Relaxed structures from a DFT study of interstitial H in amorphous InGaZnO4 (cooled at 270 K/ps)

They can include metastable forms and reference structures, such as a clean host or a free molecule. Learned potentials proposed many of the starting structures, and made any amorphous part.

A periodic cell (24 Ga, 1 H, 24 In, 96 O and 24 Zn atoms, charge +1), relaxed in r2SCAN:
169
Lattice="13.0094 0 0 0 13.0094 0 0 0 13.0094" pbc="T T T"
Zn 0.592 6.578 0.025
In 0.684 11.999 0.011
Ga 3.784 0.762 0.069
O 7.33 2.584 0.142
O 6.845 10.236 0.064
O 8.871 7.936 0.245
Ga 8.227 11.44 0.386
O 3.304 2.518 0.503
O 11.877 3.578 0.62
O 3.271 6.024 0.608
Zn 3.814 8.165 0.609
O 12.775 10.031 0.736
In 5.341 5.646 0.84
O 11.734 12.591 0.989
O 8.46 0.067 1.242
O 7.418 5.411 1.168
Zn 10.652 7.401 1.214
O 5.556 7.626 1.47
In 7.327 8.812 1.522
O 4.269 12.86 1.573
In 10.909 10.703 1.715
O 1.412 12.291 1.878
Ga 10.887 4.202 1.96
O 0.866 6.983 1.982
O 10.075 5.826 2.129
Zn 0.391 8.886 2.149
O 8.709 10.441 2.067
In 7.315 3.459 2.166
O 3.602 9.257 2.173
O 5.052 4.097 2.27
In 2.978 11.177 2.443
O 1.121 2.017 2.535
In 3.1 2.919 2.487
O 9.484 3.033 2.483
Zn 2.594 6.101 2.49
O 11.245 8.701 2.534
In 12.806 0.317 2.731
Zn 7.939 0.314 3.068
O 6.705 1.822 3.181
Zn 8.568 6.12 3.207
In 5.155 0.468 3.38
Ga 4.82 8.391 3.353
O 2.051 4.445 3.509
O 12.108 4.464 3.454
O 6.564 8.957 3.476
O 1.271 9.96 3.53
Zn 0.134 6.255 3.63
O 11.408 11.652 3.574
Ga 0.382 3.171 3.726
O 4.115 6.662 3.67
Zn 7.559 10.551 3.829
Zn 5.415 5.124 3.933
O 6.624 12.168 3.902
O 11.842 1.772 4.016
Ga 10.052 2.184 4.022
O 7.365 4.854 3.96
O 3.647 1.829 4.235
O 3.748 12.011 4.18
O 8.98 7.745 4.292
Ga 10.777 8.284 4.294
O 9.25 0.603 4.483
O 0.637 12.862 4.741
O 11.701 6.742 4.797
Ga 2.15 8.977 4.84
Zn 2.437 0.363 4.865
O 1.461 7.281 4.948
Ga 10.159 12.063 4.885
O 4.014 9.126 4.997
In 12.931 10.945 5.098
Zn 10.85 5.071 5.178
O 8.912 10.766 5.236
O 0.991 2.654 5.446
O 9.793 3.366 5.4
Zn 3.135 6.26 5.439
O 11.784 9.307 5.407
O 4.576 4.6 5.569
In 3.035 3.274 5.705
Zn 8.046 4.221 5.722
Zn 12.505 1.032 5.846
Ga 8.245 7.351 5.962
In 4.238 11.12 6.002
O 1.557 10.127 6.193
O 6.472 6.984 6.291
Zn 12.783 7.745 6.326
O 11.332 12.398 6.286
O 9.163 5.811 6.374
H 8.901 1.149 6.6
O 2.043 4.979 6.629
O 6.17 10.38 6.635
O 3.097 12.808 6.62
Ga 8.014 10.453 6.806
O 11.678 4.626 6.938
O 6.838 3.517 7.031
In 0.466 3.729 7.223
O 4.011 6.838 7.17
In 5.198 8.53 7.18
Zn 10.45 2.995 7.308
In 5.643 5.242 7.309
O 8.384 8.687 7.264
O 9.22 1.334 7.502
O 12.202 2.016 7.542
O 11.317 7.701 7.597
O 2.665 2.361 7.748
O 3.696 10.005 7.726
O 1.115 7.869 7.92
Zn 10.313 12.587 7.914
Ga 1.722 9.617 8.014
In 10.544 5.903 8.109
O 8.739 11.478 8.149
Ga 2.588 0.532 8.167
In 2.373 6.301 8.347
O 12.952 10.369 8.457
In 7.643 2.416 8.575
O 9.349 3.933 8.749
O 4.296 4.668 8.949
Zn 11.825 8.845 8.94
O 1.29 4.495 9.102
O 6.907 5.832 9.122
In 7.763 7.918 9.105
O 1.011 0.273 9.221
Ga 2.943 3.484 9.186
O 6.789 0.634 9.297
Zn 12.261 1.509 9.406
O 5.706 8.309 9.351
O 3.737 12.908 9.421
Zn 3.917 10.895 9.478
Ga 12.94 11.76 9.592
O 11.284 12.777 9.617
O 9.348 6.729 9.652
O 2.277 9.902 9.845
O 11.849 5.807 9.937
In 7.724 11.743 9.905
Ga 8.38 4.915 10.022
O 3.167 6.814 10.249
Ga 5.292 0.224 10.282
In 5.188 6.202 10.344
O 7.236 3.379 10.41
O 5.646 11.335 10.395
Ga 0.068 4.615 10.533
O 8.012 9.602 10.453
O 12.197 3.009 10.591
O 2.682 2.711 10.788
O 11.088 8.623 10.759
Ga 2.596 8.451 10.942
Zn 1.636 1.105 11.053
Ga 10.738 6.667 11.116
O 12.691 11.191 11.324
In 6.025 9.333 11.351
O 9.227 5.371 11.688
Zn 9.472 9.249 11.697
O 8.202 12.613 11.739
O 5.162 1.289 11.781
Ga 6.116 2.942 11.802
O 6.529 7.029 11.82
O 4.079 8.959 11.933
In 10.976 12.543 11.88
O 12.895 0.885 11.975
O 5.041 4.492 11.965
O 1.034 4.976 12.032
Zn 12.576 9.174 11.985
O 10.166 1.473 12.109
O 1.222 8.178 12.079
O 2.52 12.807 12.173
Ga 11.793 2.388 12.32
In 2.902 4.202 12.329
Ga 8.055 6.332 12.704
O 11.664 6.913 12.707
O 9.954 10.839 12.706
Ga 8.483 1.197 12.795

A periodic cell (24 Ga, 1 H, 24 In, 96 O and 24 Zn atoms, charge +1), relaxed in HSE06:
169
Lattice="13.0094 0 0 0 13.0094 0 0 0 13.0094" pbc="T T T"
Zn 0.587 6.581 0.011
O 6.848 10.238 0.045
In 0.687 12.001 0.029
Ga 3.782 0.778 0.083
O 7.334 2.574 0.132
O 8.848 7.932 0.252
Ga 8.224 11.449 0.375
O 3.288 2.527 0.522
O 11.843 3.57 0.612
O 3.276 6.011 0.599
Zn 3.866 8.195 0.599
O 12.759 10.034 0.736
In 5.322 5.626 0.858
O 11.749 12.587 1.007
O 7.386 5.373 1.119
O 8.461 0.069 1.228
Zn 10.631 7.389 1.214
O 5.574 7.608 1.448
In 7.315 8.83 1.502
O 4.258 12.881 1.591
In 10.904 10.707 1.714
O 1.407 12.257 1.895
Ga 10.879 4.196 1.965
O 0.863 6.985 1.977
O 8.708 10.445 2.046
O 10.058 5.815 2.135
Zn 0.379 8.886 2.147
In 7.323 3.459 2.155
O 3.642 9.289 2.16
O 5.036 4.09 2.279
In 3.089 2.921 2.502
O 9.483 3.034 2.501
Zn 2.599 6.108 2.474
O 11.226 8.704 2.529
In 2.995 11.188 2.458
O 1.123 2.001 2.552
In 12.818 0.306 2.745
Zn 7.935 0.333 3.055
O 6.692 1.833 3.158
Zn 8.582 6.124 3.249
In 5.156 0.48 3.384
Ga 4.822 8.399 3.353
O 6.564 8.962 3.445
O 12.104 4.445 3.456
O 2.03 4.451 3.481
O 1.281 9.943 3.531
Zn 0.151 6.233 3.627
O 11.406 11.641 3.578
Ga 0.384 3.16 3.732
O 4.127 6.668 3.657
Zn 7.556 10.561 3.817
Zn 5.412 5.106 3.937
O 6.62 12.179 3.874
O 11.849 1.761 4.021
Ga 10.063 2.182 4.03
O 7.367 4.847 3.95
O 3.643 1.835 4.244
O 3.759 12.015 4.19
O 8.991 7.742 4.323
Ga 10.786 8.277 4.289
O 9.261 0.599 4.461
O 11.715 6.741 4.786
Ga 2.151 8.968 4.844
O 0.636 12.846 4.752
Zn 2.441 0.353 4.883
O 1.478 7.271 4.94
Ga 10.158 12.061 4.886
O 4.01 9.134 4.984
In 12.938 10.928 5.072
Zn 10.865 5.071 5.194
O 8.893 10.784 5.242
O 9.8 3.358 5.408
Zn 3.144 6.25 5.433
O 11.785 9.308 5.397
O 1.006 2.663 5.452
O 4.573 4.592 5.578
In 3.049 3.258 5.733
Zn 8.052 4.218 5.723
Zn 12.494 1.018 5.851
Ga 8.258 7.352 5.992
In 4.244 11.11 6
O 1.538 10.108 6.192
O 6.488 6.984 6.322
Zn 12.784 7.749 6.325
O 11.313 12.401 6.291
O 9.175 5.809 6.379
H 8.894 1.155 6.623
O 2.058 4.961 6.64
O 6.164 10.37 6.624
O 3.105 12.791 6.634
Ga 8.006 10.455 6.81
O 6.838 3.53 7.043
O 11.683 4.634 6.953
In 0.464 3.74 7.211
O 4.021 6.839 7.162
In 5.204 8.527 7.192
Zn 10.446 3.002 7.32
In 5.639 5.246 7.314
O 8.381 8.694 7.281
O 9.207 1.34 7.522
O 12.21 2.032 7.539
O 11.329 7.694 7.606
O 3.697 9.998 7.707
O 2.701 2.352 7.756
O 1.139 7.854 7.904
Zn 10.3 12.584 7.926
Ga 1.721 9.604 8.011
In 10.551 5.909 8.116
Ga 2.604 0.529 8.176
O 8.714 11.486 8.155
In 2.391 6.298 8.338
O 12.961 10.361 8.483
In 7.63 2.424 8.58
O 9.337 3.933 8.752
O 4.288 4.677 8.946
Zn 11.803 8.855 8.945
O 1.286 4.494 9.091
O 6.894 5.837 9.129
In 7.762 7.92 9.116
O 1.022 0.272 9.224
Ga 2.939 3.49 9.186
O 6.778 0.648 9.303
O 5.72 8.324 9.335
Zn 12.266 1.503 9.396
O 3.741 12.906 9.433
Zn 3.923 10.896 9.459
O 9.344 6.731 9.632
Ga 12.952 11.762 9.6
O 11.298 12.769 9.619
O 2.292 9.891 9.828
O 11.833 5.788 9.948
In 7.712 11.751 9.906
Ga 8.371 4.923 10.012
O 3.184 6.827 10.227
Ga 5.293 0.226 10.294
In 5.187 6.203 10.345
O 7.229 3.386 10.407
O 8.008 9.609 10.448
O 5.649 11.338 10.385
Ga 0.071 4.61 10.528
O 12.213 2.999 10.594
O 2.672 2.725 10.788
O 11.075 8.619 10.767
Ga 2.601 8.45 10.933
Zn 1.635 1.106 11.065
Ga 10.729 6.662 11.119
In 6.029 9.339 11.334
O 12.713 11.205 11.335
O 9.207 5.402 11.673
Zn 9.464 9.265 11.7
O 8.156 12.615 11.734
O 5.151 1.299 11.785
Ga 6.117 2.95 11.803
O 6.533 7.054 11.779
O 4.089 8.965 11.911
In 11.011 12.544 11.894
O 12.889 0.885 11.988
O 5.035 4.492 11.968
O 1.045 4.976 12.018
Zn 12.577 9.177 11.984
O 10.166 1.447 12.101
O 1.218 8.176 12.052
O 2.511 12.823 12.204
Ga 11.781 2.384 12.313
In 2.9 4.196 12.335
Ga 8.024 6.34 12.694
O 11.653 6.915 12.707
O 9.955 10.866 12.695
Ga 8.478 1.186 12.779

A periodic cell (24 Ga, 1 H, 24 In, 96 O and 24 Zn atoms, charge -1), relaxed in r2SCAN:
169
Lattice="13.0094 0 0 0 13.0094 0 0 0 13.0094" pbc="T T T"
Zn 0.485 6.523 0.003
O 7.406 2.575 0.14
O 6.879 10.232 0.123
O 3.093 2.952 0.278
O 8.884 7.954 0.281
Ga 8.251 11.462 0.469
O 3.336 6.056 0.582
Zn 3.821 8.046 0.622
O 11.857 3.58 0.672
O 12.869 10.061 0.75
In 5.387 5.569 0.843
O 11.889 12.626 0.932
O 8.698 0.095 1.242
O 7.496 5.406 1.157
Zn 10.621 7.408 1.241
O 5.6 7.563 1.512
O 4.164 0.946 1.596
In 7.337 8.814 1.59
In 10.996 10.745 1.68
O 1.551 12.274 1.904
Ga 10.925 4.192 2.049
O 0.878 6.897 1.958
Zn 0.322 8.771 2.07
O 8.769 10.412 2.085
In 7.363 3.403 2.2
O 5.173 4.018 2.24
O 10.155 5.835 2.225
O 3.515 9.106 2.186
In 3.132 2.723 2.335
Zn 2.593 5.927 2.446
O 1.118 1.945 2.545
O 11.26 8.731 2.508
O 9.529 3.043 2.582
In 2.69 10.867 2.71
In 12.838 0.278 2.778
Zn 8.037 0.317 3.038
O 6.553 12.074 3.029
Zn 8.553 6.12 3.158
In 5.189 0.524 3.315
O 6.843 1.826 3.379
Ga 4.776 8.291 3.352
O 2.164 4.285 3.463
O 12.19 4.489 3.521
O 6.468 8.977 3.521
O 11.473 11.743 3.486
Zn 0.093 6.298 3.614
O 1.09 9.758 3.644
O 4.107 6.557 3.68
Ga 0.469 3.149 3.757
Zn 7.428 10.608 3.783
Zn 5.435 5.02 3.917
O 11.907 1.794 4.043
O 7.405 4.845 3.969
Ga 10.1 2.11 4.089
O 3.795 11.948 4.092
O 8.91 7.793 4.203
O 3.684 1.763 4.275
Ga 10.692 8.419 4.277
O 9.371 0.483 4.404
Zn 2.443 0.344 4.809
O 11.72 6.98 4.762
O 0.654 12.753 4.791
Ga 2.02 8.775 4.948
Ga 10.193 11.84 4.89
O 1.449 7.055 5.002
O 3.869 9.066 4.963
Zn 10.957 5.171 5.163
In 12.825 10.887 5.247
O 8.543 11.07 5.246
O 10.998 9.914 5.261
O 9.916 3.383 5.437
O 1.035 2.577 5.477
Zn 3.216 6.144 5.474
O 4.71 4.497 5.593
In 3.11 3.192 5.7
Zn 8.147 4.236 5.695
Zn 12.506 1.037 5.869
Ga 8.246 7.378 5.898
In 4.142 11.027 5.973
O 9.261 5.879 6.263
O 6.495 6.973 6.267
O 1.337 9.869 6.268
O 11.317 12.424 6.313
Zn 12.988 7.088 6.546
O 2.176 4.868 6.613
O 6.072 10.351 6.632
O 3.014 12.671 6.557
O 12.122 5.13 6.772
Ga 7.92 10.478 6.83
O 7.042 3.512 7.09
O 4.053 6.779 7.193
In 5.178 8.482 7.208
O 8.354 8.711 7.217
Zn 10.33 2.972 7.287
In 0.539 3.687 7.274
In 5.765 5.215 7.287
O 12.133 2.145 7.519
O 11.439 7.85 7.487
O 2.823 2.278 7.702
O 3.613 9.919 7.694
Zn 10.208 12.633 7.892
In 10.653 6.028 8.05
O 1.284 7.624 8.028
Ga 2.608 0.458 8.109
Ga 1.701 9.425 8.103
O 8.718 11.421 8.184
O 9.564 1.449 8.288
In 2.532 5.997 8.46
In 7.668 2.241 8.592
O 0.03 10.351 8.562
O 9.634 4.239 8.652
O 4.389 4.728 8.895
Zn 11.781 8.909 8.948
H 5.177 2.173 9.1
Ga 3.826 2.979 9.131
O 1.186 4.489 9.079
O 7.03 5.86 9.096
In 7.799 7.977 9.104
O 1.078 0.282 9.15
O 6.823 0.479 9.28
O 3.791 12.767 9.316
Zn 11.432 1.696 9.356
O 5.718 8.29 9.354
Zn 3.937 10.786 9.473
O 9.446 6.911 9.615
Ga 12.992 11.862 9.567
O 11.292 12.721 9.658
Ga 8.516 4.95 9.935
O 11.882 5.976 9.899
O 2.38 9.684 9.883
In 7.753 11.706 9.98
Ga 5.278 0.206 10.238
In 5.335 6.204 10.342
O 7.465 3.365 10.363
Ga 12.989 4.64 10.426
O 5.637 11.284 10.432
O 3.233 6.537 10.502
O 8.037 9.601 10.507
O 2.792 2.809 10.618
O 11.984 3.094 10.566
O 11.163 8.752 10.798
Zn 1.55 1.328 10.856
Ga 2.646 8.273 11.014
Ga 10.761 6.777 11.086
O 12.89 11.295 11.345
In 6.05 9.337 11.42
O 9.255 5.447 11.619
O 5.232 1.403 11.669
Ga 6.28 2.99 11.731
O 6.609 7.106 11.803
Zn 9.515 9.285 11.753
O 8.088 12.606 11.817
O 5.216 4.542 11.891
In 11.113 12.558 11.89
O 12.96 1.026 11.961
O 10.206 1.459 12.037
In 2.9 4.52 11.96
O 0.902 4.966 11.971
O 4.118 8.876 11.968
Zn 12.721 9.312 11.955
O 2.578 0.085 12.077
O 1.223 8.108 12.105
Ga 11.797 2.458 12.314
Ga 8.092 6.357 12.69
O 11.6 6.924 12.721
O 9.997 10.902 12.711
Ga 8.549 1.175 12.777
Ga 3.734 1.257 12.859
In 0.861 12.228 12.995

A periodic cell (24 Ga, 1 H, 24 In, 96 O and 24 Zn atoms, charge -1), relaxed in HSE06:
169
Lattice="13.0094 0 0 0 13.0094 0 0 0 13.0094" pbc="T T T"
O 7.408 2.569 0.125
O 6.87 10.245 0.099
O 3.101 2.942 0.292
O 8.862 7.951 0.281
Ga 8.253 11.463 0.448
O 3.341 6.052 0.567
Zn 3.84 8.053 0.603
O 11.841 3.573 0.677
In 5.373 5.553 0.847
O 12.827 10.043 0.753
O 11.894 12.624 0.938
O 7.465 5.371 1.106
O 8.649 0.092 1.234
Zn 10.601 7.399 1.242
O 5.605 7.55 1.48
In 7.313 8.825 1.55
O 4.153 0.941 1.617
In 10.988 10.742 1.678
O 1.531 12.235 1.904
O 0.872 6.9 1.958
Ga 10.917 4.188 2.054
Zn 0.296 8.771 2.083
O 8.752 10.412 2.059
In 7.366 3.414 2.183
O 5.168 4.018 2.239
O 10.133 5.824 2.227
O 3.541 9.13 2.161
In 3.113 2.711 2.344
Zn 2.592 5.931 2.432
O 11.232 8.729 2.515
O 1.115 1.922 2.56
O 9.527 3.041 2.589
In 2.696 10.862 2.716
In 12.837 0.262 2.786
Zn 8.022 0.322 3.043
O 6.539 12.09 3.148
Zn 8.578 6.129 3.226
In 5.185 0.544 3.328
O 6.831 1.842 3.347
Ga 4.773 8.295 3.334
O 2.145 4.281 3.43
O 12.185 4.474 3.523
O 6.471 8.965 3.475
O 11.464 11.738 3.479
Zn 0.1 6.279 3.616
O 1.1 9.755 3.642
O 4.112 6.562 3.667
Ga 0.469 3.138 3.758
Zn 7.447 10.586 3.775
Zn 5.43 5.005 3.917
O 11.907 1.783 4.043
O 7.406 4.842 3.961
Ga 10.103 2.106 4.089
O 3.782 11.947 4.092
O 3.678 1.77 4.287
O 8.921 7.797 4.255
Ga 10.701 8.419 4.29
O 9.374 0.48 4.395
Zn 2.447 0.329 4.825
O 11.726 6.976 4.758
O 0.65 12.745 4.797
Ga 2.021 8.775 4.948
O 3.861 9.08 4.933
Ga 10.199 11.844 4.893
O 1.457 7.056 5
Zn 10.962 5.17 5.176
In 12.835 10.886 5.235
O 8.569 11.04 5.246
O 11.031 9.913 5.26
O 9.913 3.373 5.438
O 1.041 2.587 5.481
Zn 3.219 6.141 5.469
O 4.707 4.493 5.599
In 3.119 3.182 5.724
Zn 8.146 4.224 5.693
Zn 12.497 1.036 5.872
Ga 8.26 7.376 5.943
In 4.163 11.018 5.955
O 9.265 5.869 6.271
O 6.51 6.972 6.307
O 1.321 9.856 6.266
O 11.306 12.43 6.316
Zn 12.985 7.094 6.549
O 2.183 4.856 6.613
O 6.076 10.334 6.616
O 3.037 12.653 6.565
O 12.116 5.133 6.782
Ga 7.921 10.477 6.829
O 7.042 3.519 7.105
O 4.055 6.784 7.185
In 5.183 8.478 7.225
O 8.35 8.716 7.246
Zn 10.328 2.98 7.293
In 0.531 3.703 7.26
In 5.76 5.215 7.289
O 12.136 2.161 7.521
O 11.437 7.839 7.5
O 2.868 2.263 7.702
O 3.621 9.916 7.668
Zn 10.2 12.644 7.902
O 1.296 7.621 8.02
Ga 2.629 0.451 8.108
In 10.658 6.027 8.064
Ga 1.705 9.421 8.095
O 8.696 11.44 8.179
O 9.557 1.463 8.298
In 2.537 5.998 8.449
In 7.664 2.245 8.598
O 0.041 10.349 8.584
O 9.637 4.252 8.658
O 4.391 4.732 8.886
Zn 11.778 8.915 8.948
O 1.1 0.272 9.149
H 5.187 2.186 9.147
Ga 3.828 2.99 9.142
O 1.178 4.5 9.059
O 7.021 5.863 9.107
In 7.797 7.974 9.123
O 6.821 0.491 9.28
O 5.728 8.3 9.344
O 3.798 12.774 9.327
Zn 11.435 1.705 9.36
Zn 3.944 10.794 9.449
O 9.444 6.916 9.611
Ga 13.001 11.866 9.575
O 11.306 12.726 9.666
Ga 8.51 4.957 9.931
O 11.873 5.962 9.91
O 2.398 9.683 9.859
In 7.743 11.712 9.972
Ga 5.283 0.215 10.242
In 5.33 6.208 10.341
O 7.465 3.367 10.359
Ga 12.999 4.639 10.422
O 5.645 11.291 10.421
O 3.246 6.558 10.469
O 8.032 9.613 10.501
O 2.782 2.827 10.617
O 11.998 3.093 10.579
O 11.157 8.746 10.802
Zn 1.563 1.318 10.86
Ga 2.653 8.28 10.996
Ga 10.757 6.771 11.09
In 6.048 9.347 11.401
O 12.902 11.313 11.357
O 9.241 5.465 11.609
O 5.232 1.403 11.679
Ga 6.281 2.996 11.727
Zn 9.514 9.297 11.745
O 6.616 7.125 11.765
O 8.095 12.607 11.798
O 5.208 4.542 11.885
O 4.126 8.882 11.947
In 11.129 12.56 11.898
O 12.963 1.03 11.97
In 2.899 4.502 11.981
O 0.92 4.981 11.956
Zn 12.721 9.318 11.956
O 2.579 0.094 12.101
O 10.214 1.442 12.055
O 1.229 8.119 12.082
Ga 11.796 2.455 12.32
Ga 8.07 6.36 12.678
O 11.59 6.922 12.725
O 10 10.915 12.706
Ga 8.545 1.169 12.77
Ga 3.747 1.251 12.878
Zn 0.483 6.54 12.998
In 0.859 12.253 13.001

A periodic cell (24 Ga, 24 In, 96 O and 24 Zn atoms), relaxed in r2SCAN:
168
Lattice="13.0094 0 0 0 13.0094 0 0 0 13.0094" pbc="T T T"
In 0.82 12.153 0.005
O 7.376 2.595 0.118
O 6.875 10.241 0.101
O 3.049 2.897 0.328
O 8.882 7.967 0.252
Ga 8.236 11.48 0.435
O 11.871 3.598 0.648
O 3.334 6.071 0.586
Zn 3.818 8.079 0.606
O 12.861 10.079 0.719
In 5.397 5.604 0.855
O 11.856 12.626 0.935
O 8.685 0.114 1.199
O 7.505 5.432 1.156
Zn 10.621 7.414 1.2
O 5.597 7.596 1.49
O 4.166 0.922 1.621
In 7.344 8.834 1.576
In 10.968 10.762 1.664
O 0.876 6.915 1.942
O 1.532 12.279 1.913
Ga 10.921 4.208 2.018
Zn 0.315 8.794 2.052
O 8.766 10.435 2.062
In 7.351 3.404 2.186
O 5.167 4.03 2.227
O 10.164 5.853 2.214
O 3.508 9.12 2.178
In 3.142 2.709 2.374
Zn 2.585 5.942 2.448
O 1.119 1.951 2.547
O 11.248 8.746 2.469
O 9.525 3.058 2.552
In 2.696 10.886 2.703
In 12.826 0.293 2.771
Zn 8.039 0.322 3.001
O 6.556 12.076 2.99
Zn 8.528 6.126 3.102
In 5.202 0.518 3.336
Ga 4.775 8.31 3.339
O 6.846 1.831 3.376
O 2.166 4.298 3.472
O 12.18 4.509 3.506
O 6.469 8.986 3.51
O 11.474 11.749 3.479
Zn 0.078 6.317 3.59
O 1.086 9.764 3.625
Ga 0.455 3.165 3.732
O 4.107 6.571 3.66
Zn 7.419 10.622 3.772
O 7.395 4.852 3.947
Zn 5.434 5.037 3.907
O 11.899 1.817 4.036
Ga 10.089 2.126 4.062
O 3.795 11.953 4.099
O 8.892 7.793 4.172
Ga 10.661 8.445 4.235
O 3.688 1.755 4.296
O 9.369 0.493 4.369
O 11.703 7.013 4.73
Zn 2.438 0.334 4.816
O 0.643 12.777 4.793
Ga 2.017 8.785 4.928
Ga 10.183 11.855 4.874
O 1.438 7.063 5.005
O 3.866 9.067 4.956
Zn 10.904 5.207 5.112
O 10.986 9.921 5.24
In 12.815 10.9 5.211
O 8.536 11.082 5.231
O 9.895 3.4 5.413
Zn 3.207 6.142 5.442
O 1.031 2.614 5.46
O 4.676 4.523 5.577
In 3.103 3.199 5.688
Zn 8.113 4.238 5.675
Zn 12.484 1.044 5.858
Ga 8.216 7.383 5.864
In 4.126 11.028 5.973
O 9.236 5.885 6.236
O 1.341 9.904 6.236
O 6.474 6.954 6.252
O 11.3 12.443 6.3
Zn 12.894 7.184 6.483
O 6.058 10.366 6.618
O 3.005 12.673 6.572
O 2.18 4.879 6.664
O 12.08 5.205 6.734
Ga 7.904 10.49 6.81
O 7.009 3.506 7.074
In 0.453 3.766 7.157
O 4.048 6.792 7.17
In 5.194 8.489 7.184
O 8.318 8.716 7.191
Zn 10.286 2.97 7.256
In 5.724 5.192 7.296
O 12.116 2.196 7.497
O 11.356 7.874 7.476
O 2.871 2.255 7.687
O 3.603 9.909 7.688
Zn 10.201 12.633 7.879
In 10.595 6.035 8.021
O 1.171 7.708 8.005
Ga 2.617 0.454 8.129
Ga 1.672 9.498 8.078
O 8.672 11.467 8.157
O 9.557 1.452 8.281
In 2.487 6.192 8.405
O 13.002 10.39 8.517
In 7.68 2.268 8.584
O 9.586 4.231 8.638
O 4.348 4.653 8.918
Zn 11.766 8.934 8.918
O 1.067 0.301 9.147
Ga 3.004 3.414 9.085
O 1.305 4.42 9.057
O 6.982 5.864 9.078
In 7.786 7.987 9.087
O 6.712 0.568 9.268
Zn 11.425 1.712 9.335
O 5.708 8.305 9.336
O 3.773 12.775 9.347
Zn 3.935 10.789 9.454
O 9.421 6.89 9.606
Ga 12.968 11.881 9.55
O 11.277 12.744 9.639
O 11.905 5.931 9.846
Ga 8.474 4.961 9.927
O 2.337 9.742 9.866
In 7.714 11.753 9.942
Ga 5.242 0.18 10.3
O 7.388 3.389 10.341
In 5.294 6.208 10.333
Ga 0.012 4.623 10.422
O 3.209 6.624 10.402
O 5.629 11.288 10.43
O 8.029 9.624 10.47
O 12.046 3.075 10.554
O 2.731 2.754 10.719
O 11.155 8.724 10.771
Zn 1.521 1.236 10.904
Ga 10.776 6.75 11.047
Ga 2.632 8.333 10.993
O 12.857 11.292 11.317
In 6.058 9.333 11.402
O 9.246 5.432 11.603
O 5.165 1.436 11.659
Ga 6.227 3.008 11.727
Zn 9.509 9.297 11.713
O 6.599 7.098 11.781
O 8.047 12.642 11.778
O 5.166 4.563 11.911
O 0.948 5.018 11.927
O 4.117 8.892 11.945
Zn 12.701 9.318 11.921
In 11.095 12.576 11.877
O 12.924 0.993 11.983
O 10.188 1.486 12.004
O 2.559 0.024 12.114
In 2.91 4.487 12.084
O 1.22 8.14 12.091
Ga 11.793 2.451 12.311
Ga 8.527 1.204 12.743
Ga 8.095 6.367 12.668
O 11.601 6.888 12.688
O 9.974 10.918 12.674
Ga 3.7 1.211 12.897
Zn 0.491 6.555 12.996
